Relaxed structures: amorphous SiO2/HfO2 with an oxide layer of 50% Pb and 50% Zr

Each slab has the added oxide between SiO2 below and HfO2 above. Learned potentials melted, quenched and relaxed it. DFT then relaxed only its middle, for up to 12 steps.

A slab (Hf24O108Pb4Si24Zr4), relaxed in r2SCAN:
164
Lattice="10.5 0 0 0 10.5 0 0 0 29" pbc="T T F"
O 8.038 7.598 5.049
O 1.297 8.131 5.134
O 9.515 9.741 5.072
O 1.598 0.231 5.299
O 1.614 5.299 5.252
O 8.597 4.931 5.434
O 2.584 2.646 5.548
O 6.602 9.758 5.528
Si 0.568 9.525 5.632
Si 8.099 9.102 5.679
O 4.185 0.449 6.01
O 0.085 3.268 6.046
Si 8.619 6.443 6.013
Si 1.216 6.733 5.975
Si 2.69 1.112 6.131
Si 1.607 3.85 6.056
O 10.165 6.702 6.414
Si 9.147 3.828 6.51
O 7.977 2.748 6.676
Si 5.559 10.349 6.668
O 2.138 6.81 7.31
O 8.351 9.051 7.291
O 0.426 9.484 7.258
O 6.371 1.012 7.415
O 7.773 6.522 7.386
O 2.039 4.202 7.575
O 2.243 1.185 7.701
O 9.152 0.88 7.876
Si 7.746 1.691 7.871
O 5.19 9.317 7.899
O 9.245 4.48 8.018
Si 9.56 9.828 8.046
Si 2.451 5.575 8.323
O 6.657 4.666 8.645
Si 8.066 5.465 8.566
O 4.051 5.562 8.568
Si 3.008 1.444 9.217
Si 5.45 8.667 9.332
O 4.595 1.031 9.359
O 7.302 1.891 9.421
Si 5.418 5.492 9.376
O 5.876 7.087 9.483
O 9.591 9.387 9.585
O 3.104 2.975 9.823
O 1.718 5.891 9.759
O 6.529 9.758 9.908
Si 6.114 0.853 9.991
O 8.469 6.091 9.968
O 4.022 8.828 10.069
O 2.031 0.653 10.233
O 5.052 4.618 10.708
Si 3.786 3.656 11.161
Si 9.611 9.305 11.212
Si 2.011 6.01 11.372
O 6.197 1.226 11.522
Si 8.33 6.454 11.532
Si 3.776 8.599 11.643
O 0.671 9.442 11.635
Pb 9.566 2.166 11.718
O 3.003 7.203 11.738
O 9.043 7.878 11.747
Si 1.761 0.139 11.765
O 2.633 4.592 11.798
O 8.819 10.464 11.984
O 6.822 6.495 12.1
O 8.983 5.202 12.321
O 5.206 8.479 12.344
O 3.079 9.882 12.314
O 4.176 2.719 12.4
O 0.787 6.219 12.393
O 1.29 1.343 12.73
Zr 6.092 2.223 13.17
Si 6.003 7.36 13.175
Si 10.312 5.285 13.288
O 0.265 3.716 13.384
O 8.194 2.207 13.46
O 6.284 4.039 14.013
O 5.005 6.603 14.213
Zr 2.022 2.787 14.281
O 6.913 8.175 14.258
Pb 8.112 10.179 14.447
O 6.011 0.787 14.507
O 3.092 4.351 14.821
O 9.891 5.68 14.791
O 3.28 1.508 15.1
Pb 8.939 3.561 15.244
Zr 4.992 4.625 15.297
O 4.013 9.176 15.668
Hf 5.519 7.964 15.873
Hf 4.669 0.496 15.981
O 0.828 2.731 15.965
O 6.519 9.618 16.415
O 5.935 5.982 16.518
O 5.583 3.085 16.58
Pb 1.018 6.338 17.239
O 10.411 8.267 17.849
Hf 1.341 2.417 17.876
O 0.059 0.723 18.026
O 2.637 0.783 17.961
O 5.244 0.785 17.98
O 2.423 4.153 17.981
O 5.303 7.938 18.022
O 7.772 0.932 18.138
O 2.526 8 18.083
O 7.585 4.374 18.179
O 7.779 7.869 18.208
Hf 6.496 2.554 18.282
Hf 6.602 6.215 18.412
Hf 1.239 9.629 18.498
Hf 6.563 9.634 18.483
O 10.267 2.928 19.114
O 10.157 5.968 19.122
O 4.947 5.81 19.394
O 4.972 2.787 19.539
Hf 9.286 7.864 19.542
Hf 3.886 0.876 19.615
Hf 9.203 0.899 19.57
Hf 3.494 4.356 19.639
Zr 3.818 7.805 19.554
Hf 9.027 4.397 19.675
O 5.056 9.639 19.866
O 10.379 9.614 19.993
O 2.471 2.499 20.071
O 7.843 2.589 20.102
O 2.558 6.128 20.14
O 7.8 6.139 20.14
O 2.559 9.666 20.092
O 7.892 9.679 20.056
O 3.727 0.866 21.747
O 3.725 4.366 21.749
O 3.728 7.866 21.746
O 8.978 0.865 21.751
O 8.977 4.365 21.753
O 8.979 7.864 21.751
O 1.199 0.865 21.939
O 6.449 0.866 21.943
O 1.197 4.366 21.944
O 6.447 4.363 21.943
O 1.198 7.866 21.943
O 6.451 7.864 21.942
Hf 2.313 2.617 22.23
Hf 7.565 2.616 22.235
Hf 2.313 6.117 22.23
Hf 7.564 6.114 22.234
Hf 2.314 9.616 22.228
Hf 7.565 9.615 22.233
Hf 4.977 0.864 23.333
Hf 10.23 0.864 23.334
Hf 4.976 4.363 23.334
Hf 10.227 4.365 23.337
Hf 4.978 7.864 23.33
Hf 10.228 7.865 23.336
O 3.682 2.617 23.705
O 8.934 2.617 23.71
O 3.681 6.12 23.704
O 8.932 6.117 23.709
O 3.683 9.618 23.703
O 8.933 9.618 23.708
O 0.875 2.614 23.757
O 6.124 2.614 23.76
O 0.875 6.116 23.758
O 6.122 6.113 23.756
O 0.876 9.616 23.756
O 6.124 9.614 23.756

A slab (Hf24O108Pb4Si24Zr4), relaxed in r2SCAN:
164
Lattice="10.5 0 0 0 10.5 0 0 0 30" pbc="T T F"
O 3.55 8.438 5.492
O 6.117 7.909 5.553
O 8.722 7.001 5.725
O 0.806 8.001 5.686
O 2.307 5.9 5.933
Si 2.321 7.546 6.114
O 5.354 0.035 6.151
O 6.654 5.325 6.194
Si 4.986 8.916 6.179
Si 7.18 6.887 6.284
O 6.625 2.439 6.556
Si 10.06 7.42 6.59
O 7.717 10.283 7.02
Si 6.469 0.862 7.076
O 0.992 3.598 7.127
Si 6.401 3.985 7.137
Si 1.484 5.181 7.182
O 0.138 6.085 7.351
O 9.618 8.591 7.642
O 4.889 4.062 7.706
O 2.421 7.739 7.729
O 7.299 7.582 7.77
O 4.834 8.659 7.785
Si 8.091 9.01 8.007
O 7.447 4.266 8.336
O 2.571 5.163 8.408
Si 1.266 2.675 8.462
O 0.709 1.144 8.574
Si 3.432 8.661 8.579
O 2.777 10.134 8.572
O 6.251 1.048 8.701
O 2.889 2.609 8.653
Si 3.678 4.028 8.773
Si 1.537 0.093 9.49
O 7.806 9.491 9.503
O 0.527 3.406 9.758
Si 7.569 4.852 9.832
Si 6.817 0.188 9.964
O 8.756 5.931 10.043
O 3.689 8.104 10.043
O 0.786 9.246 9.969
O 4.102 4.248 10.305
O 6.228 5.598 10.318
O 5.546 10.082 10.74
O 1.971 0.856 10.854
O 7.977 3.716 10.899
O 7.61 1.075 11.009
Si 5.042 5.116 11.319
Si 0.518 3.507 11.373
Si 9.355 6.117 11.527
O 9.942 7.583 11.515
Si 0.656 8.604 11.459
Si 3.542 7.833 11.619
O 2.045 3.243 11.901
O 10.494 4.98 11.851
O 4.3 6.444 11.904
O 1.956 7.75 11.926
O 4.154 1.374 12.094
Si 2.589 1.714 12.072
O 10.096 2.402 12.209
Si 4.964 10.446 12.195
Zr 7.982 2.424 12.348
O 5.619 4.173 12.495
O 4.027 9.138 12.51
O 0.311 9.785 12.457
O 8.295 6.121 12.805
O 6.026 0.292 13.342
O 8.57 0.675 13.643
O 2.028 1.297 13.552
Hf 0.062 0.687 13.742
O 6.626 8.121 13.743
Si 7.794 7.07 14.034
O 8.036 3.385 14.207
O 3.705 5.604 14.542
Pb 5.229 4.069 14.647
O 8.951 8.083 14.585
Zr 7.33 9.857 14.597
Pb 10.368 5.271 14.9
O 0.671 9.965 15.222
O 10.154 2.116 15.323
O 7.35 6.065 15.337
Pb 2.878 10.363 15.326
Si 8.63 2.73 15.546
O 1.074 7.036 15.633
O 5.843 9.929 15.958
O 7.57 1.627 16.082
Hf 2.804 5.942 16.16
O 1.418 4.317 16.257
Zr 10.271 8.47 16.319
O 8.655 9.776 16.58
O 9.023 3.818 16.73
Si 7.658 6.343 16.942
O 2.141 1.228 16.994
O 3.549 7.705 16.97
O 9.148 6.873 17.077
Zr 0.749 2.647 17.163
O 4.073 4.903 17.278
Hf 5.203 8.881 17.413
O 6.481 7.315 17.556
Hf 7.918 0.688 17.791
O 7.357 5.246 18.148
O 0.866 8.845 18.059
O 3.592 9.903 18.228
O 9.553 1.82 18.362
O 6.547 9.892 18.628
O 6.96 2.305 18.66
O 2.058 6.134 18.701
O 1.882 2.949 18.771
Hf 2.555 8.147 18.776
Hf 8.502 3.706 18.896
Hf 3.032 1.196 19.044
Hf 3.39 4.418 19.038
O 4.396 2.686 19.124
O 9.987 4.833 19.503
O 4.783 7.976 19.513
Hf 6.218 6.431 19.588
O 4.943 5.1 20.066
O 4.674 0.655 20.371
Hf 5.969 2.367 20.384
Hf 0.877 5.857 20.385
Pb 0.046 9.852 20.354
O 1.92 0.555 20.538
Hf 5.864 9.593 20.523
O 7.389 4 20.602
O 1.627 7.835 20.627
O 7.154 7.807 20.702
O 7.211 0.708 20.78
O 2.17 4.508 20.774
O 3.782 2.517 22.369
O 9.031 2.514 22.368
O 3.783 6.006 22.368
O 9.031 6.011 22.367
O 3.785 9.507 22.363
O 9.037 9.509 22.367
O 1.252 2.51 22.558
O 6.502 2.511 22.562
O 1.253 6.008 22.559
O 6.503 6.009 22.564
O 1.257 9.51 22.566
O 6.508 9.508 22.556
Hf 2.369 0.761 22.848
Hf 7.62 0.761 22.844
Hf 2.372 7.758 22.846
Hf 7.623 7.759 22.849
Hf 2.372 4.26 22.85
Hf 7.621 4.26 22.85
Hf 5.037 9.507 23.948
Hf 5.034 2.51 23.955
Hf 10.283 2.51 23.953
Hf 5.034 6.008 23.956
Hf 10.285 6.009 23.953
Hf 10.284 9.508 23.955
O 3.737 0.762 24.319
O 8.985 0.763 24.32
O 3.738 4.267 24.328
O 8.989 4.267 24.326
O 3.741 7.76 24.318
O 8.991 7.761 24.325
O 0.928 0.761 24.377
O 6.179 0.757 24.369
O 0.932 4.257 24.376
O 6.182 4.256 24.38
O 0.934 7.757 24.376
O 6.184 7.761 24.376

A slab (Hf24O108Pb4Si24Zr4), relaxed in r2SCAN:
164
Lattice="10.5 0 0 0 10.5 0 0 0 29" pbc="T T F"
O 10.174 3.996 5.018
O 0.719 6.55 5.085
O 10.313 9.225 5.178
O 7.575 3.194 5.319
O 9.475 1.37 5.409
O 2.319 4.42 5.396
O 6.128 1.006 5.495
Si 0.816 5 5.65
Si 9.132 2.937 5.726
O 4.923 3.544 5.67
Si 0.765 8.012 5.789
O 2.261 8.677 5.849
O 4.152 6.164 5.938
Si 6.217 2.586 5.997
Si 10.264 0.127 6.062
O 5.412 8.695 6.072
O 3.888 0.28 6.249
Si 3.755 4.588 6.169
O 1.303 0.606 6.278
Si 5.433 10.312 6.39
Si 2.505 10.096 6.651
Si 4.936 7.294 6.815
O 0.504 5.069 7.248
O 9.269 3.171 7.33
O 6.242 6.45 7.262
O 0.287 7.834 7.333
O 9.679 10.195 7.525
O 6.409 2.52 7.622
O 3.454 4.271 7.732
O 8.171 8.088 7.683
O 6.099 10.469 7.872
Si 9.75 4.507 8.115
O 4.032 7.667 8.119
Si 9.619 8.668 8.083
O 8.523 5.543 8.241
O 2.544 9.824 8.243
Si 7.463 6.754 8.255
Si 6.594 1.3 8.683
O 2.294 2.003 8.728
Si 3.026 3.452 9.052
Si 2.311 0.47 9.412
O 8.044 0.984 9.359
O 6.526 7.052 9.566
Si 4.982 7.685 9.589
O 10.002 4.123 9.661
O 9.772 8.492 9.665
O 4.343 3.461 9.964
O 2.021 4.338 9.968
O 5.946 1.571 10.161
O 5.213 9.14 10.244
O 1.079 10.3 10.241
O 3.402 0.708 10.529
O 1.631 7.706 10.485
O 4.103 6.805 10.636
Si 0.684 3.933 10.732
Si 0.479 8.845 10.695
Si 8.02 0.948 10.99
Si 5.313 2.814 11.054
O 0.728 2.386 11.24
O 9.433 0.202 11.291
O 6.454 3.87 11.499
Si 2.871 7.435 11.495
O 8.641 2.337 11.769
Zr 4.58 10.265 11.768
Si 10.138 1.484 11.998
O 6.973 0.274 12.071
O 0.407 4.821 12.058
O 10.48 8.591 12.216
O 3.283 8.818 12.204
O 4.716 2.118 12.374
O 2.517 6.295 12.604
Hf 7.99 4.198 12.841
O 8.392 6.139 12.857
Si 1.299 5.472 13.294
O 10.498 1.104 13.483
Pb 4.615 4.403 13.49
Zr 9.416 7.629 13.557
O 5.266 9.998 13.72
Si 6.821 10.308 13.684
O 7.814 9.018 13.924
O 1.973 4.327 14.213
O 6.688 4.378 14.243
O 0.379 6.417 14.186
O 9.226 3.462 14.268
O 7.327 0.669 14.968
Hf 10.256 2.052 15.181
O 1.757 1.756 15.43
O 9.13 7.837 15.714
O 4.329 4.044 15.822
Pb 8.006 5.583 15.901
Hf 2.327 3.455 15.996
Hf 8.131 9.518 16.038
O 9.661 0.476 16.312
O 0.402 3.639 16.641
O 6.317 9.058 16.853
Pb 5.183 0.55 17.166
O 6.043 6.073 17.169
Hf 4.871 4.419 17.686
O 3.26 3.002 17.829
Zr 5.001 7.739 18.041
O 3.769 9.364 17.955
O 3.696 6.055 18.063
O 8.834 9.319 18.073
O 9.211 2.386 18.185
O 9.011 5.884 18.151
O 1 5.973 18.167
O 0.924 9.346 18.207
Hf 10.178 0.491 18.306
O 6.413 3.383 18.522
Hf 10.26 4.284 18.477
Zr 10.318 7.615 18.573
O 6.689 0.614 19.052
O 1.317 1.133 19.196
O 6.32 8.043 19.46
Hf 7.762 2.34 19.571
Pb 7.222 5.756 19.626
Hf 2.533 9.445 19.57
Hf 2.705 2.485 19.698
Hf 2.436 5.948 19.661
Hf 7.652 9.441 19.729
O 1.297 4.045 19.752
O 1.28 7.676 19.991
O 3.77 7.733 20.024
O 9.077 0.604 20.1
O 3.696 0.69 20.134
O 8.939 4.044 20.12
O 3.89 4.27 20.094
O 9.027 7.816 20.144
O 2.626 2.459 21.78
O 7.877 2.461 21.785
O 2.617 5.945 21.783
O 7.867 5.945 21.785
O 2.624 9.449 21.782
O 7.876 9.449 21.783
O 5.151 2.454 21.977
O 10.4 2.451 21.975
O 10.394 5.947 21.979
O 5.143 5.953 21.984
O 5.146 9.45 21.978
O 10.4 9.446 21.971
Hf 4.036 0.704 22.266
Hf 9.287 0.698 22.265
Hf 4.03 4.202 22.27
Hf 9.277 4.198 22.27
Hf 4.03 7.7 22.27
Hf 9.282 7.696 22.267
Hf 1.367 2.45 23.363
Hf 6.619 2.453 23.367
Hf 1.363 5.946 23.367
Hf 6.614 5.951 23.37
Hf 1.366 9.446 23.363
Hf 6.616 9.45 23.364
O 2.658 0.702 23.731
O 7.91 0.703 23.732
O 2.654 4.199 23.741
O 7.904 4.202 23.746
O 2.655 7.698 23.738
O 7.907 7.698 23.736
O 0.219 0.696 23.79
O 5.47 0.702 23.793
O 0.212 4.197 23.797
O 5.463 4.202 23.799
O 0.215 7.699 23.795
O 5.465 7.705 23.8

A slab (Hf24O108Pb4Si24Zr4), relaxed in r2SCAN:
164
Lattice="10.5 0 0 0 10.5 0 0 0 30" pbc="T T F"
O 3.506 0.895 5.388
O 6.03 0.002 5.516
O 0.724 1.404 5.539
O 8.492 1.073 5.617
O 3.828 8.836 5.827
Si 4.524 10.298 6.052
Si 2.151 1.126 6.271
Si 9.848 1.529 6.396
O 7.426 4.479 6.445
O 1.508 7.546 6.389
Si 7.138 0.727 6.461
O 4.62 3.964 6.501
O 1.972 4.996 6.598
O 9.909 5.659 6.679
O 9.697 3.078 6.802
Si 2.565 8.672 6.872
O 6.497 2.115 7.032
O 1.912 10.171 6.993
Si 6.124 3.7 7.104
Si 0.924 6.165 7.063
O 2.488 2.455 7.167
Si 3.104 3.962 7.168
Si 8.919 4.444 7.151
O 7.571 10.186 7.645
O 4.598 0.019 7.69
O 9.974 0.565 7.709
O 3.237 8.404 8.346
Si 8.942 10.105 8.527
O 6.092 4.233 8.647
O 3.309 4.565 8.633
O 0.801 6.593 8.632
O 8.658 4.427 8.769
O 9.435 8.549 8.762
Si 4.135 9.627 8.974
Si 0.008 7.639 9.551
Si 7.327 4.401 9.684
O 5.418 9.011 9.802
O 8.807 0.272 9.984
O 3.37 0.064 10.061
Si 3.242 4.929 10.218
O 1.003 8.733 10.242
O 4.294 6.143 10.431
O 6.991 5.762 10.481
O 7.507 3.169 10.7
O 9.975 6.679 10.76
O 3.783 3.611 10.968
O 1.819 5.38 10.966
Si 5.633 6.014 11.358
Si 5.833 8.932 11.386
Si 8.599 10.435 11.549
Si 3.472 0.173 11.689
O 7.329 9.458 11.666
Si 0.618 6.115 11.802
Si 0.883 9.023 11.834
O 5.823 7.461 12.036
O 9.934 9.699 12.15
O 4.726 9.787 12.196
O 3.581 1.629 12.312
Si 7.477 2.694 12.253
O 2.072 10.018 12.307
O 8.313 1.292 12.358
Si 4.562 3.356 12.405
O 5.443 4.831 12.406
O 1.087 7.542 12.532
O 5.926 2.429 12.641
O 10.478 5.175 12.937
O 8.282 3.732 13.174
Pb 1.758 2.214 13.598
O 3.587 3.728 13.693
Si 9.425 4.49 14.038
O 10.321 3.434 14.895
O 8.742 5.542 15.047
Pb 8.416 7.809 15.149
Pb 2.097 8.011 15.173
O 0.014 8.876 15.274
O 3.015 1.869 15.399
O 5.914 4.363 15.595
Zr 4.05 3.8 15.735
O 3.581 5.724 16.282
O 2.211 9.837 16.489
O 5.545 10.396 16.523
O 9.2 1.075 16.618
Hf 3.705 0.665 16.823
Zr 10.325 2.978 16.913
O 1.696 4.186 16.901
Zr 0.1 10.062 16.912
Hf 7.194 4.907 16.964
O 1.333 6.986 17.127
O 4.691 2.506 17.195
O 8.541 3.61 17.23
O 8.681 9.161 17.153
Zr 7.326 0.237 17.348
Si 2.286 5.662 17.26
O 7.79 6.789 17.273
O 1.011 1.42 17.662
O 6.271 4.302 18.724
O 2.792 5.979 18.797
O 3.478 0.976 18.851
O 6.83 1.399 18.864
Hf 8.584 7.862 18.905
O 0.041 9.165 18.878
O 0.151 3.577 18.974
Pb 5.153 7.605 18.973
O 7.019 9.372 18.951
O 3.111 8.764 19.142
Hf 5.128 2.485 19.252
O 3.34 3.531 19.253
Hf 1.751 2.342 19.355
O 10.084 6.524 19.405
Hf 1.475 7.562 19.45
O 7.352 6.706 19.906
O 1.523 0.834 20.611
Hf 10.39 4.839 20.555
Hf 3.282 5.003 20.649
Hf 6.701 5.027 20.626
Hf 3.423 10.137 20.573
Hf 6.903 10.488 20.636
O 8.722 0.905 20.661
O 5.101 0.984 20.728
O 4.889 6.14 20.682
Hf 10.261 10.217 20.717
O 1.586 6.146 20.93
O 8.552 4.137 21.007
O 8.697 8.828 20.974
O 5.12 8.976 21.015
O 1.543 3.575 21.097
O 5.151 3.612 21.059
O 1.509 8.831 21.11
O 3.323 4.794 22.726
O 6.828 4.793 22.722
O 10.338 4.793 22.726
O 3.332 10.042 22.734
O 6.836 10.043 22.736
O 10.337 10.044 22.73
O 3.335 2.266 22.927
O 6.839 2.268 22.924
O 10.338 2.267 22.929
O 3.331 7.517 22.927
O 6.832 7.517 22.919
O 10.331 7.518 22.922
Hf 1.586 3.384 23.215
Hf 5.085 3.383 23.208
Hf 8.589 3.381 23.211
Hf 1.581 8.635 23.215
Hf 5.083 8.634 23.218
Hf 8.583 8.635 23.214
Hf 3.337 0.797 24.318
Hf 6.838 0.8 24.318
Hf 10.337 0.795 24.318
Hf 3.329 6.045 24.312
Hf 6.83 6.047 24.307
Hf 10.331 6.048 24.311
O 1.588 1.946 24.745
O 5.089 1.947 24.737
O 8.586 1.947 24.744
O 1.582 4.755 24.688
O 5.078 4.754 24.677
O 8.582 4.756 24.678
O 1.578 7.197 24.741
O 5.083 7.194 24.74
O 8.579 7.197 24.738
O 1.584 10.004 24.69
O 5.085 10.004 24.691
O 8.59 10.004 24.688

A slab (Hf24O108Pb4Si24Zr4), relaxed in r2SCAN:
164
Lattice="10.5 0 0 0 10.5 0 0 0 29" pbc="T T F"
O 4.682 3.587 5.018
O 3.889 1.062 5.102
O 7.399 4.626 5.13
O 5.248 6.187 5.095
O 4.439 8.883 5.192
O 0.279 1.008 5.535
O 2.062 2.992 5.455
Si 5.783 4.693 5.513
Si 3.622 2.554 5.741
O 9.86 3.636 5.706
O 8.658 9.953 5.791
O 9.553 6.292 5.864
Si 5.192 7.603 5.89
Si 4.602 10.347 5.899
Si 0.587 2.57 6.027
Si 8.778 4.847 6.03
O 6.201 0.14 6.067
O 6.732 8.081 6.167
O 0.325 8.695 6.301
Si 10.162 10.208 6.332
Si 7.301 9.563 6.569
Si 10.303 7.266 6.955
O 5.727 4.439 7.106
O 4.367 7.405 7.26
O 3.867 2.398 7.361
O 4.069 10.345 7.444
O 0.714 2.523 7.642
O 8.222 4.952 7.577
O 1.017 6.368 7.571
O 10.142 0.188 7.886
O 9.318 7.638 8.2
O 7.586 9.566 8.172
Si 6.739 4.906 8.263
Si 4.22 1.172 8.386
Si 10.347 1.604 8.653
Si 4.479 6.776 8.734
O 8.904 2.298 8.87
O 3.23 5.691 8.894
O 5.96 6.157 8.931
Si 1.614 5.981 9.017
O 5.682 1.169 9.14
Si 8.503 8.655 9.202
O 3.133 1.364 9.524
O 6.825 3.834 9.458
O 0.964 4.647 9.751
O 4.17 7.906 9.84
O 1.261 7.226 9.978
O 0.591 1.491 10.057
Si 8.085 3.013 10.058
O 9.491 9.562 10.155
O 7.652 7.807 10.284
Pb 3.432 3.173 10.614
Si 6.162 0.865 10.692
O 9.038 4.119 10.8
O 7.428 1.876 11.001
O 6.427 9.865 11.085
Si 0.086 4.472 11.158
Si 4.033 8.163 11.45
O 4.911 1.464 11.622
Si 0.811 1.587 11.645
Si 1.225 7.201 11.609
Si 7.089 8.323 11.788
Si 9.727 9.551 11.779
O 3.556 9.666 11.786
O 0.61 3.174 11.987
O 0.436 5.809 12.001
O 2.805 7.212 12.032
O 2.368 1.447 12.09
O 5.472 7.82 12.061
O 0.402 8.471 12.134
O 10.334 0.496 12.3
Si 3.751 0.606 12.472
Pb 6.269 5.078 12.52
O 8.336 9.259 12.508
O 7.574 6.975 12.745
O 7.942 4.469 13.943
O 4.057 0.759 13.989
O 5.631 5.932 14.43
Zr 7.812 6.309 14.741
O 5.962 9.747 15.234
O 9.52 6.973 15.309
O 4.798 3.152 15.502
Zr 5.218 1.124 15.665
Pb 8.568 3.234 15.924
Hf 5.142 4.967 16.109
Pb 9.021 8.967 16.145
O 7.13 1.55 16.446
O 7.104 7.633 16.448
O 7.135 5.052 16.575
O 4.123 6.808 16.582
Hf 5.313 8.619 16.662
O 4.036 0.089 16.893
O 4.927 4.748 18.168
O 9.178 7.723 18.181
O 6.108 9.8 18.184
O 1.872 2.385 18.305
O 9.004 2.426 18.286
O 1.921 7.643 18.331
O 5.347 2.003 18.395
O 1.9 5.145 18.382
O 9.163 5.167 18.363
Zr 7.483 6.466 18.374
O 9.042 10.401 18.357
Hf 7.248 1.153 18.545
O 5.545 7.341 18.533
O 1.775 10.379 18.452
Hf 3.484 1.135 18.636
Hf 3.613 6.424 18.632
Zr 0.194 1.234 18.825
Hf 0.298 6.446 18.779
Hf 5.369 3.666 19.826
Hf 1.953 3.799 19.889
Hf 8.902 3.812 19.869
Hf 5.642 8.868 19.95
Hf 1.991 8.996 19.89
Hf 9.017 9.061 19.905
O 7.189 2.636 20.002
O 3.626 2.631 20.133
O 7.152 5.153 20.088
O 7.42 7.822 20.055
O 3.739 7.916 20.07
O 0.177 2.685 20.216
O 0.225 7.894 20.208
O 3.794 10.402 20.215
O 3.696 5.174 20.35
O 7.242 10.412 20.343
O 0.231 5.2 20.38
O 0.172 10.443 20.402
O 1.965 4.036 22.006
O 5.464 4.036 22.005
O 8.959 4.037 22.008
O 1.975 9.286 22.002
O 5.476 9.285 22.007
O 8.97 9.288 22.003
O 1.967 1.315 22.196
O 5.469 1.314 22.203
O 8.967 1.318 22.2
O 1.969 6.564 22.2
O 5.471 6.565 22.202
O 8.97 6.565 22.201
Hf 0.217 0.203 22.482
Hf 3.718 0.201 22.486
Hf 7.219 0.201 22.489
Hf 0.217 5.452 22.489
Hf 3.719 5.452 22.487
Hf 7.218 5.45 22.49
Hf 1.965 2.787 23.589
Hf 5.465 2.789 23.591
Hf 8.965 2.788 23.593
Hf 1.971 8.039 23.588
Hf 5.473 8.038 23.592
Hf 8.972 8.038 23.59
O 0.217 1.64 24.013
O 3.713 1.643 24.012
O 7.216 1.641 24.017
O 0.21 4.083 23.962
O 3.714 4.086 23.963
O 7.208 4.083 23.966
O 0.222 6.892 24.016
O 3.72 6.895 24.012
O 7.222 6.891 24.017
O 0.221 9.334 23.955
O 3.723 9.337 23.963
O 7.224 9.335 23.965

A slab (Hf24O108Pb4Si24Zr4), relaxed in r2SCAN:
164
Lattice="10.5 0 0 0 10.5 0 0 0 30" pbc="T T F"
O 6.951 3.549 5.496
O 6.337 0.711 5.566
O 8.089 6.135 5.822
O 4.456 2.57 5.867
O 9.718 8.455 5.879
Si 6.037 2.273 6.008
O 7.079 8.586 6.048
O 1.895 8.942 6.03
O 0.237 0.528 6.173
Si 8.378 7.651 6.414
O 2.039 2.406 6.503
Si 7.242 4.876 6.469
Si 0.393 9.435 6.472
O 4.548 9.423 6.538
Si 6.135 9.835 6.488
O 3.613 6.975 6.558
O 5.799 5.492 6.862
Si 3.227 8.515 6.886
O 9.952 2.892 6.994
Si 0.662 1.818 7.079
Si 3.451 2.865 7.123
O 3.433 4.455 7.405
Si 4.321 5.8 7.428
O 6.229 2.314 7.606
O 8.01 4.345 7.813
O 8.595 7.397 8.002
O 6.647 10.227 7.985
O 0.296 9.447 8.085
Si 8.977 3.139 8.277
O 3.767 2.085 8.54
O 2.76 8.645 8.46
Si 6.831 1.205 8.606
O 0.946 1.65 8.69
O 8.358 1.677 8.708
O 4.397 6.359 8.925
Si 1.286 8.733 9.147
O 0.512 7.299 9.324
Si 9.351 7.42 9.421
O 9.805 3.307 9.695
O 5.943 1.28 9.943
Si 4.44 1.909 10.008
Si 0.003 1.856 10.073
O 9.03 8.829 10.1
O 8.914 6.206 10.377
Si 4.357 7.019 10.399
O 1.411 9.775 10.416
O 5.606 8.08 10.532
O 4.656 3.334 10.734
O 9.498 0.769 10.834
O 2.937 7.609 10.773
O 3.572 0.859 10.903
O 1.223 1.926 11.149
O 6.997 4.676 11.169
Si 2.041 0.486 11.312
Si 9.02 9.784 11.414
O 4.627 5.813 11.487
Si 5.46 4.431 11.636
Si 8.046 5.81 11.689
O 7.412 9.715 11.846
Si 6.391 8.428 11.926
Pb 1.34 7.035 12.113
O 7.29 7.112 12.286
O 9.963 9.169 12.56
O 9.024 5.238 12.832
O 1.798 0.257 12.888
O 5.23 8.678 13.023
O 5.43 4.025 13.189
O 0.65 3.809 13.486
O 2.526 8.274 13.598
Pb 5.264 1.757 13.811
O 3.204 2.614 13.811
Zr 1.347 1.95 13.978
Si 10.082 4.903 14.01
Pb 3.474 4.876 14.087
Si 4.051 8.488 14.145
O 0.413 6.21 14.568
Pb 0.568 9.277 14.563
O 4.134 9.908 14.946
O 10.044 1.521 14.999
O 4.373 7.228 15.083
O 9.438 4.395 15.414
O 2.046 0.869 15.583
O 4.542 4.485 16.04
Si 3.514 0.406 16.094
O 4.612 1.629 16.109
O 7.341 2.796 16.304
Hf 9.338 2.58 16.462
Zr 0.394 5.638 16.645
O 6.582 7.046 16.703
Hf 4.79 6.347 16.855
O 0.693 3.6 17.114
O 2.324 6.372 17.062
Hf 5.616 3.114 17.202
O 9.349 6.622 17.243
O 3.346 10.164 17.492
O 9.126 1.518 18.226
Zr 7.789 7.447 18.181
O 5.829 4.909 18.271
O 8.875 9.123 18.439
O 6.261 1.723 18.609
O 4.376 7.083 18.7
O 0.965 8.692 18.669
O 6.348 9.066 18.65
O 3.884 2.879 18.766
O 0.717 5.427 18.796
O 1.298 1.691 18.935
Hf 1.964 3.613 18.863
Zr 7.598 0.18 18.993
Hf 2.244 6.984 19.058
Hf 2.203 10.308 19.149
O 3.078 5.194 19.83
O 9.019 3.595 20.043
O 8.788 6.96 20.004
O 3.042 8.57 20.046
Hf 10.081 1.858 20.136
Hf 5.051 5.392 20.096
O 3.784 0.339 20.213
Hf 5.035 1.872 20.196
Hf 10.066 8.788 20.165
Hf 4.998 8.882 20.171
Hf 9.914 5.313 20.331
O 8.896 0.164 20.495
O 6.232 0.133 20.694
O 0.986 3.562 20.665
O 0.826 7.092 20.733
O 5.981 7.111 20.705
O 0.843 10.453 20.714
O 5.881 3.656 20.752
O 4.926 1.855 22.36
O 10.177 1.855 22.353
O 4.926 5.354 22.361
O 10.177 5.355 22.355
O 4.927 8.854 22.36
O 10.178 8.854 22.355
O 2.204 1.85 22.555
O 7.452 1.85 22.556
O 2.204 5.35 22.554
O 7.453 5.351 22.555
O 2.205 8.85 22.552
O 7.455 8.849 22.556
Hf 1.092 0.1 22.839
Hf 6.341 0.099 22.845
Hf 1.092 3.6 22.838
Hf 6.34 3.6 22.844
Hf 1.092 7.1 22.838
Hf 6.341 7.1 22.844
Hf 3.677 1.848 23.945
Hf 8.929 1.849 23.939
Hf 3.676 5.349 23.944
Hf 8.928 5.349 23.94
Hf 3.677 8.848 23.943
Hf 8.929 8.848 23.942
O 4.973 0.102 24.317
O 10.224 0.103 24.312
O 4.973 3.601 24.318
O 10.224 3.601 24.311
O 4.972 7.103 24.318
O 10.225 7.102 24.312
O 2.532 0.099 24.367
O 7.784 0.099 24.367
O 2.532 3.6 24.366
O 7.784 3.6 24.366
O 2.531 7.099 24.365
O 7.783 7.099 24.369
